Relaxed point defects in Na3Sc2V3O12 (Ia-3d)

Each is one defect in a periodic cell, named by the atoms that it adds and removes. Nearby atoms may have rearranged, and its site needn't be the most stable one. Unless it was free, the lattice is the bulk crystal's, which may come from another functional.

One O vacancy (Na12O47Sc8V12, net moment 2 μB), relaxed in r2SCAN+U:
79
Lattice="6.2871 6.2871 -6.2871 6.2871 6.2871 6.2871 6.2871 -6.2871 6.2871" pbc="T T T"
O 7.516 3.719 -3.548
Na 7.946 6.257 -3.185
Sc 9.46 3.122 -3.006
O 9.975 5.103 -2.517
Na 6.256 3.042 -1.613
O 3.784 3.699 -1.277
O 10.087 8.971 -1.241
O 9.097 2.685 -1.014
O 8.24 6.869 -0.719
O 11.932 4.34 -0.495
Na 9.376 4.81 -0.08
V 9.431 7.91 -0.057
Sc 6.345 0.009 -0.002
Na 3.191 1.587 -0.013
Sc 12.551 6.327 -0.005
V 9.571 1.407 0.12
O 6.826 4.393 0.296
O 5.674 1.952 0.455
O 1.929 -0.451 0.624
O 8.212 0.406 0.601
O 10.613 6.842 0.575
O 12.042 10.774 0.644
V 6.304 3.204 1.434
Na 12.708 3.321 1.554
V 12.61 9.485 1.615
O 10.488 1.739 1.732
O 6.873 6.855 1.763
O 5.772 -0.621 1.935
O 13.083 5.72 1.927
O 7.58 2.619 2.411
O 8.993 5.036 2.383
O 9.767 -1.124 2.486
O 3.678 1.21 2.509
O 5.12 3.766 2.545
O 11.356 8.878 2.606
V 10.686 0.227 3.037
V 7.929 6.248 2.953
V 4.731 0.012 3.131
Sc 3.176 3.156 3.099
V 14.161 6.313 3.131
Na 7.764 -0.027 3.151
Sc 9.464 3.045 3.219
Na 11.014 6.27 3.157
O 13.783 2.546 3.567
O 11.377 3.781 3.62
O 8.922 7.477 3.617
O 7.487 -2.529 3.69
O 15.204 5.085 3.699
O 12.093 -0.165 3.993
O 9.604 1.235 4.057
O 6.845 5.603 4.156
O 5.798 0.644 4.329
O 13.116 6.946 4.333
Na 6.315 3.089 4.637
V 6.286 -3.146 4.733
V 12.597 3.169 4.66
O 8.809 3.738 5.089
O 17.034 6.634 5.601
O 8.164 -0.568 5.698
O 13.221 4.373 5.688
O 10.649 5.781 5.697
O 6.908 -4.351 5.805
O 11.962 2.028 5.766
Sc 6.374 6.225 5.967
Sc 12.538 0.059 6.051
V 9.443 -1.553 6.23
Na 15.701 4.72 6.228
Na 9.37 1.615 6.346
V 9.432 4.752 6.323
O 10.641 -0.456 6.787
O 6.877 1.996 6.801
O 8.876 -2.625 7.449
O 15.091 2.674 7.428
O 10 3.695 7.542
Na 12.556 3.153 7.829
O 8.945 1.225 8.827
Na 11.028 -0.019 9.31
Sc 15.701 3.202 9.369
O 11.429 2.501 9.919
